Relaxed crystal structures

CeHSe (P63/mmc), relaxed in PBE:
{"group": "P6_3/mmc", "cell": {"a": 4.021, "c": 7.936}, "sites": [["Ce", "2c", "1/3", "2/3", 0.25], ["H", "2d", "1/3", "2/3", 0.75], ["Se", "2a", 0, 0, 0]]}

CeCuOSe (P4/nmm), relaxed in PBE:
{"group": "P4/nmm", "origin": 2, "cell": {"a": 3.986, "c": 8.843}, "sites": [["Ce", "2c", 0.25, 0.25, 0.1404], ["Cu", "2b", 0.75, 0.25, 0.5], ["O", "2a", 0.75, 0.25, 0], ["Se", "2c", 0.25, 0.25, 0.6748]]}

CeScCSe (P63mc), relaxed in PBE:
{"group": "P6_3mc", "cell": {"a": 3.675, "c": 13.102}, "sites": [["C", "2a", 0, 0, 0], ["Ce", "2b", "1/3", "2/3", 0.1036], ["Se", "2b", "1/3", "2/3", 0.7681], ["Sc", "2b", "1/3", "2/3", 0.405]]}

CeYCSe (R3m), relaxed in PBE:
{"group": "R3m", "cell": {"a": 3.811, "c": 19.988}, "sites": [["C", "3a", 0, 0, 0], ["Ce", "3a", 0, 0, 0.7324], ["Se", "3a", 0, 0, 0.5013], ["Y", "3a", 0, 0, 0.2627]]}

NaCeSe2 (R-3m), relaxed in PBE:
{"group": "R-3m", "cell": {"a": 4.325, "c": 20.914}, "sites": [["Na", "3a", 0, 0, 0], ["Ce", "3b", 0, 0, 0.5], ["Se", "6c", 0, 0, 0.2451]]}

CeZrCSe (P63mc), relaxed in PBE:
{"group": "P6_3mc", "cell": {"a": 3.59, "c": 13.486}, "sites": [["C", "2a", 0, 0, 0], ["Ce", "2b", "1/3", "2/3", 0.1127], ["Se", "2b", "1/3", "2/3", 0.7767], ["Zr", "2b", "1/3", "2/3", 0.4162]]}

CeScPSe (R3m), relaxed in PBE:
{"group": "R3m", "cell": {"a": 3.967, "c": 19.843}, "sites": [["P", "3a", 0, 0, 0], ["Ce", "3a", 0, 0, 0.7516], ["Se", "3a", 0, 0, 0.5157], ["Sc", "3a", 0, 0, 0.2649]]}
